Relaxed structures: amorphous Co58B21Fe15Y6

A learned potential made each cell by melting and quenching, and DFT then relaxed it at 0 K.

A cell of the glass, with its volume free (B21Co57Fe15Y6), relaxed in r2SCAN:
99
Lattice="10.2899 0 0 0 10.2899 0 0 0 10.2899" pbc="T T T"
Co 1.4 7.24 0.1
Co 7.126 8.127 0.12
Co 1.91 1.477 0.192
Co 3.448 9.38 0.209
Co 8.426 0.252 0.281
Fe 4.3 1.325 0.426
Fe 4.672 4.546 0.602
Co 9.964 2.376 0.663
Fe 3.647 6.901 0.784
B 9.091 4.399 0.945
Co 0.603 9.947 0.932
Co 9.486 6.502 1.048
Y 7.015 2.671 1.187
B 5.205 8.422 1.156
Y 1.421 4.675 1.6
Co 5.959 6.403 1.558
B 7.783 7.197 1.754
B 0.454 7.967 1.787
Fe 2.646 0.295 2.013
Co 8.96 8.784 1.976
B 3.892 9 2.129
Co 9.193 0.857 2.432
Co 1.026 1.931 2.509
B 5.715 4.607 2.475
Fe 7.882 5.242 2.589
Co 2.294 7.705 2.623
Co 3.803 5.61 2.771
Y 6.484 9.936 2.761
Co 9.259 3.383 2.941
Y 3.995 2.699 3.001
Co 4.955 7.782 3.165
Co 0.77 9.566 3.329
Co 10.276 6.988 3.531
Co 7.701 7.37 3.747
B 2.13 6.033 3.828
B 2.088 0.931 3.905
Co 6.732 3.58 4.03
Co 3.409 9.598 4.02
Co 7.893 1.655 4.236
Co 5.637 5.689 4.161
Co 0.77 4.37 4.298
Co 10.206 1.728 4.536
Fe 8.999 9.52 4.525
B 6.096 7.521 4.851
Co 5.433 1.081 4.988
Co 3.608 7.222 4.952
B 3.387 1.03 5.078
Co 3.277 4.794 5.124
B 0.546 8.504 5.135
Fe 2.026 2.629 5.212
B 7.131 0.171 5.431
B 9.773 5.419 5.417
Fe 7.59 5.622 5.476
Co 1.281 6.528 5.523
Co 1.384 0.115 5.558
Co 8.989 3.526 5.582
Fe 5.12 9.182 5.613
B 5.54 4.531 5.821
Co 9.322 7.304 5.818
Co 4.316 2.788 5.907
Co 7.353 8.584 6.158
Fe 6.703 2.719 6.3
Co 8.816 0.846 6.43
Co 5.5 6.548 6.538
Fe 2.078 8.502 6.678
B 4.025 7.899 6.847
Co 0.56 2.081 6.945
Co 0.757 4.672 6.949
Co 3.036 6.048 7.125
Co 10.023 9.216 7.102
Co 6.399 0.542 7.35
Co 2.565 3.48 7.368
B 1.131 0.197 7.495
Co 9.024 5.577 7.497
Co 6.857 4.779 7.576
Co 4.63 4.274 7.745
Y 3.613 0.672 7.791
B 9.083 7.686 7.856
Co 5.515 8.608 7.982
Co 0.741 6.959 8.051
Co 7.256 7.063 8.151
Fe 7.969 9.554 8.423
Y 8.616 2.956 8.509
Fe 3.25 7.727 8.739
Co 5.703 2.394 8.887
Co 10.207 0.719 9.013
Co 1.516 9.277 9.043
Co 1.09 3.069 9.065
B 7.094 1.054 9.226
Fe 2.499 5.294 9.247
Fe 5.253 6.16 9.152
B 9.074 6.635 9.302
B 6.183 4.212 9.378
Co 3.447 3.119 9.555
Co 10.263 4.987 9.581
B 5.03 8.155 9.809
Co 9.628 8.514 9.762
Co 5.843 10.104 9.942
Co 7.601 5.431 10.121

A cell of the glass, with its volume free (B21Co59Fe15Y6), relaxed in r2SCAN:
101
Lattice="10.3497 0 0 0 10.3497 0 0 0 10.3497" pbc="T T T"
Co 8.433 4.55 0.201
B 8.849 2.564 0.426
Co 9.128 7.165 0.426
Co 1.315 0.661 0.542
Co 3.346 3.314 0.557
B 4.963 8.071 0.608
Co 8.285 9.325 0.631
B 3.196 1.174 0.74
B 1.53 8.974 0.703
Co 6.89 0.799 0.979
Co 0.796 3.135 0.952
Co 5.681 4.134 1.033
Co 0.121 5.333 1.072
Co 2.546 5.51 1.184
Co 3.092 7.908 1.436
Co 4.847 6.173 1.519
Co 4.983 9.861 1.627
Co 9.435 1.164 1.704
Co 6.769 7.964 1.749
Fe 4.874 2.066 1.916
Co 7.377 2.796 1.941
Co 10.345 9.217 1.925
Fe 7.642 5.711 2.047
Co 2.643 10.031 2.15
Fe 0.992 7.055 2.412
B 8.87 7.766 2.359
Co 2.491 2.128 2.499
Co 9.29 3.772 2.53
B 4.819 7.953 2.517
B 0.932 0.578 2.578
Co 3.804 4.218 2.868
Fe 8.004 9.838 3.017
Fe 1.404 4.494 3.117
B 4.19 0.361 3.389
Co 3.118 6.468 3.425
Co 6.174 1.015 3.457
Co 0.402 2.28 3.488
Co 6.128 3.557 3.648
B 1.336 9.282 3.622
Fe 9.49 5.798 3.654
Co 5.905 9.053 3.901
Fe 8.306 1.903 4.057
Co 7.824 7.604 4.097
Co 10.071 8.107 4.121
Co 3.535 8.794 4.053
Co 10.057 0.176 4.17
Fe 4.206 2.339 4.28
Y 5.716 6.149 4.275
Co 2.292 0.591 4.392
B 1.772 7.717 4.379
Co 2.131 3.101 5.004
Co 10.125 3.84 5.068
Co 1.155 5.946 5.072
B 6.766 0.163 5.193
Co 7.854 3.965 5.337
Co 3.731 4.775 5.31
B 0.78 1.463 5.407
Co 4.711 0.295 5.451
Fe 8.404 9.369 5.591
Co 6.263 2.15 5.652
Co 3.066 7.354 5.948
B 3.31 9.421 6.034
Co 9.234 1.473 6.303
B 4.472 2.847 6.273
Y 8.887 6.476 6.466
Y 0.794 9.122 6.528
Fe 2.724 1.146 6.647
Co 5.809 4.482 6.693
B 2.467 5.527 6.689
Y 5.668 8.265 6.77
B 9.265 3.61 6.901
Co 0.836 2.548 7.051
Co 6.997 0.191 7.238
Co 0.704 4.745 7.213
Co 2.98 3.551 7.33
Fe 7.421 2.445 7.59
B 8.99 10.297 7.598
Co 4.814 1.444 7.727
Co 4.13 5.806 7.761
Co 7.764 4.562 8.022
Co 1.593 6.799 7.966
Co 0.409 0.82 8.433
Co 8.37 8.645 8.462
Fe 4.861 3.606 8.848
B 10.115 7.591 8.762
Co 9.604 3.125 8.874
B 6.455 1.056 9.012
Co 9.851 5.632 9.014
Fe 2.435 2.082 9.128
Y 3.186 9.544 9.094
Fe 2.053 4.752 9.317
Co 8.429 0.773 9.363
Y 6.551 6.402 9.575
Co 3.664 6.882 9.714
Co 10.348 9.297 9.718
Fe 6.201 9.432 9.686
Co 7.017 2.854 9.854
Co 4.838 1.441 10.06
B 10.173 1.623 10.154
B 4.185 5.047 10.207
Co 1.253 7.187 10.211

A cell of the glass, with its volume free (B21Co57Fe15Y6), relaxed in r2SCAN:
99
Lattice="10.2459 0 0 0 10.2459 0 0 0 10.2459" pbc="T T T"
Co 10.032 0.42 0.132
Co 8.819 2.417 0.104
B 5.474 9.894 0.109
Co 8.197 4.86 0.277
Co 4.372 2.617 0.356
Co 0.471 8.321 0.362
Co 7.494 0.312 0.544
B 2.199 10.096 0.492
Co 0.252 4.093 1.027
Co 4.127 6 1.082
Co 8.484 7.345 1.103
B 3.996 9.825 1.118
Fe 6.613 2.963 1.196
Co 2.653 3.884 1.395
Co 2.676 8.211 1.398
Fe 1.694 6.117 1.576
Co 2.919 1.363 1.679
B 4.931 4.226 1.696
Fe 0.474 1.973 1.844
Co 5.527 0.841 1.859
Fe 6.798 5.536 2.044
Fe 8.982 9.435 2.043
Co 1.102 9.929 2.088
Y 5.9 8.349 2.219
Co 8.116 1.492 2.349
Co 8.609 3.65 2.365
Co 9.599 5.798 2.486
Co 0.37 7.803 2.811
Co 4.536 2.667 3.024
Co 3.422 9.747 3.118
Fe 3.773 4.891 3.337
B 1.55 5.151 3.393
B 1.74 0.862 3.527
B 6.466 1.861 3.463
Co 2.046 2.941 3.556
Co 6.303 3.944 3.698
Co 8.09 7.511 3.652
Co 9.912 0.932 3.772
B 3.317 1.399 3.941
Co 0.024 3.915 4.012
Co 7.493 10.203 3.97
Co 5.926 6.179 4.245
B 9.311 9.124 4.16
Co 8.188 5.195 4.319
Co 5.176 0.607 4.44
Y 3.104 7.323 4.53
Co 1.08 9.404 4.472
Fe 8.311 2.524 4.621
Co 5.78 8.581 4.982
B 7.93 8.691 5.332
Fe 2.076 4.599 5.423
Y 10.143 6.896 5.514
Fe 3.247 10.168 5.522
Co 6.077 2.424 5.595
Co 3.627 2.578 5.576
Co 4.687 4.618 5.654
Co 9.214 10.192 5.946
B 5.176 6.556 6.05
Y 0.982 1.846 6.105
Co 7.226 6.964 6.116
Fe 6.868 0.252 6.309
Co 9.623 4.275 6.271
Co 7.177 4.375 6.251
Co 1.566 9.042 6.684
Co 8.452 2.375 6.958
Co 4.567 1.097 7.231
B 3.095 4.035 7.202
Co 3.586 6.008 7.285
B 2.043 7.198 7.371
Fe 8.438 8.608 7.484
B 2.838 0.1 7.616
B 6.545 1.957 7.557
Y 4.826 8.537 7.593
Co 1.307 5.147 7.741
Co 4.985 3.36 7.801
Co 5.928 5.616 7.77
Fe 8.597 5.717 7.962
B 7.127 7.185 8.143
Co 0.125 10.018 8.197
Co 0.208 7.529 8.254
Co 8.065 0.612 8.481
B 9.703 1.702 8.519
Fe 9.872 3.818 8.721
Co 7.312 3.516 8.76
Fe 2.094 8.968 9.022
Co 3.366 4.503 9.211
B 4.42 6.249 9.212
Y 1.906 2.194 9.295
B 8.523 7.377 9.315
Co 5.922 1.454 9.375
Co 3.774 0.326 9.45
Co 2.371 6.704 9.46
Co 6.926 8.77 9.488
B 8.903 9.099 9.75
B 1.546 4.824 9.901
Co 5.589 4.503 9.99
Co 10.15 6.054 9.996
Fe 6.409 6.616 9.999
Co 4.466 8.13 10.152

A cell of the glass, with its volume free (B21Co59Fe15Y6), relaxed in r2SCAN:
101
Lattice="10.3314 0 0 0 10.3314 0 0 0 10.3314" pbc="T T T"
Co 5.83 7.552 0.117
Co 2.008 6.149 0.35
Co 3.34 0.387 0.471
Co 4.426 5.823 0.521
B 1.737 9.481 0.562
Co 8.274 3.161 0.727
Co 7.486 5.76 0.683
Co 3.458 8.205 0.742
B 9.611 1.193 0.786
Co 9.647 9.345 0.754
Co 9.973 6.762 0.857
Co 0.359 4.535 1.031
Y 2.775 3.387 1.095
Co 6.002 3.985 1.23
Co 5.384 9.641 1.307
Fe 7.687 0.728 1.615
Co 1.169 0.826 1.554
Co 7.475 8.282 1.664
Co 1.42 8.046 1.942
B 9.698 0.416 2.33
Fe 10.039 2.583 2.44
B 0.817 6.053 2.369
Co 5.894 6.119 2.387
B 7.846 6.508 2.546
Fe 9.014 4.871 2.588
Fe 3.098 6.205 2.605
Fe 2.94 9.859 2.621
Co 7.471 3.035 2.949
Co 9.517 7.535 2.939
Co 4.755 8.01 2.919
Y 4.945 1.579 2.972
B 8.706 9.431 3.027
Fe 6.569 9.775 3.433
Co 1.83 1.996 3.544
Co 5.327 4.095 3.549
Co 0.925 4.45 3.618
Co 0.543 9.663 3.631
B 2.722 8.173 3.823
Co 8.64 1.057 3.892
B 4.759 5.977 4.043
Fe 7.332 7.7 4.117
Co 3.157 4.363 4.232
Co 1.149 7.036 4.159
Fe 7.271 5.223 4.353
Co 9.165 3.254 4.802
Co 4.436 9.174 4.85
B 8.075 9.718 4.92
Co 3.179 0.825 5.026
Fe 9.524 5.625 5.075
Co 3.354 6.758 5.239
B 5.496 7.209 5.176
Co 9.426 8.129 5.295
B 9.781 10.112 5.271
Co 6.227 0.807 5.428
B 2.239 2.777 5.377
Fe 6.741 3.099 5.41
Co 0.515 1.482 5.477
B 1.588 5.615 5.457
Co 4.332 2.71 5.584
Co 5.181 5.249 5.908
B 0.515 6.929 6.051
Fe 6.593 8.899 6.068
Co 8.496 1.123 6.205
Co 0.668 3.894 6.236
Y 1.895 9.093 6.276
Co 7.269 6.549 6.374
Co 2.89 4.448 6.546
Co 4.711 7.86 7.031
Co 4.457 10.274 7.042
B 5.389 1.77 7.089
Co 8.678 4.37 7.142
B 6.679 4.683 7.19
B 3.767 6.071 7.298
Co 1.675 6.341 7.536
Co 9.941 2.216 7.595
Co 7.257 2.421 7.646
Fe 9.54 6.548 7.561
Co 5.025 3.63 7.726
Co 6.668 0.175 7.818
Y 9.29 9.397 7.774
Y 2.582 1.974 7.925
B 7.605 5.889 8.349
Co 6.845 7.96 8.27
Co 5.5 5.933 8.445
Co 1.019 4.291 8.676
B 8.789 3.149 8.947
Co 3.272 4.819 8.912
Co 2.742 9.588 8.94
Co 3.434 7.266 8.983
Co 6.99 4.15 9.21
Co 4.959 9.277 9.17
B 0.486 6.185 9.255
Co 8.528 1.165 9.438
Fe 0.695 0.449 9.549
Co 9.181 5.029 9.566
Co 0.997 8.103 9.571
B 5.029 4.264 9.737
Fe 8.501 7.423 9.678
Y 5.623 1.69 9.884
Fe 7.263 9.582 10.003
Co 0.165 2.65 10.055
